Relaxed crystal structures

GaHf3N2 (P63/mmc), relaxed in r2SCAN:
{"group": "P6_3/mmc", "cell": {"a": 3.181, "c": 19.28}, "sites": [["Ga", "2b", 0, 0, 0.25], ["Hf", "2a", 0, 0, 0], ["Hf", "4f", "1/3", "2/3", 0.1362], ["N", "4f", "1/3", "2/3", 0.5666]]}

TlZr3N2 (P63/mmc), relaxed in r2SCAN:
{"group": "P6_3/mmc", "cell": {"a": 3.275, "c": 20.331}, "sites": [["Tl", "2b", 0, 0, 0.25], ["Zr", "2a", 0, 0, 0], ["Zr", "4f", "1/3", "2/3", 0.1269], ["N", "4f", "1/3", "2/3", 0.5646]]}
